Relaxed point defects in Cs2PbSe2 (P21/c)

Each is one defect in a periodic cell, named by the atoms that it adds and removes. Nearby atoms may have rearranged, and its site needn't be the most stable one. Unless it was free, the lattice is the bulk crystal's, which may come from another functional.

One Se vacancy (Cs24Pb12Se23), relaxed in r2SCAN+rVV10:
59
Lattice="2.0412 8.9782 -9.1335 8.0903 -17.9563 8.6449 -4.0079 8.9782 -26.9118" pbc="T T T"
Pb -0.045 9.789 -27.709
Cs -0.658 15.003 -27.263
Cs 2.72 3.1 -26.921
Pb 2.014 7.786 -26.343
Se 4.235 0.448 -24.978
Se 1.083 4.948 -24.259
Pb -1.019 12.26 -23.845
Pb -1.172 3.476 -23.574
Cs 4.463 -2.565 -22.974
Cs -1.771 7.658 -22.784
Cs 1.819 1.565 -22.481
Pb 1.22 5.777 -21.503
Se -1.143 4.476 -20.902
Se 6.014 -0.322 -20.612
Se 3.238 4.193 -20.498
Se 3.147 -4.851 -20.397
Se 0.17 -0.168 -19.853
Se 0.179 8.663 -19.53
Cs 3.514 -1.853 -18.471
Cs 4.533 -7.049 -18.085
Cs 4.562 1.949 -18.009
Cs 0.752 3.143 -18.041
Pb 0.207 7.934 -16.732
Se 5.038 -4.13 -16.094
Se 1.92 0.414 -16.009
Se -0.744 4.75 -15.121
Cs 2.4 -2.569 -14.179
Cs 6.404 -1.541 -14.073
Cs 2.537 6.416 -13.817
Cs 3.581 2.526 -13.644
Cs 3.671 -6.333 -13.431
Cs -0.181 1.312 -13.142
Se 7.035 -5.141 -12.392
Pb -0.827 5.425 -12.329
Se 3.861 -0.441 -11.625
Se 1.25 3.98 -11.272
Pb 5.981 -7.803 -10.366
Cs 5.328 -3.091 -9.693
Cs 1.422 -1.82 -9.385
Cs 1.332 7.017 -9.317
Cs 2.664 1.871 -8.777
Se 5.943 -8.623 -7.575
Se 2.857 -3.955 -6.997
Se 2.804 4.919 -6.858
Se 0.198 0.496 -6.548
Se 7.207 -3.846 -6.446
Pb 4.953 -5.449 -6.055
Cs 4.266 -1.253 -4.994
Cs 7.763 -7.467 -4.563
Cs 1.769 2.524 -3.947
Pb 7.082 -3.362 -3.563
Se 4.856 -5.022 -3.209
Se 1.936 -0.559 -2.084
Se 6.177 -9.456 -1.933
Pb 3.897 -7.913 -1.483
Cs 3.153 -3.433 -0.47
Cs 6.901 -14.835 0.105
Pb 6.132 -10.018 0.938
Se 3.88 -8.458 1.389
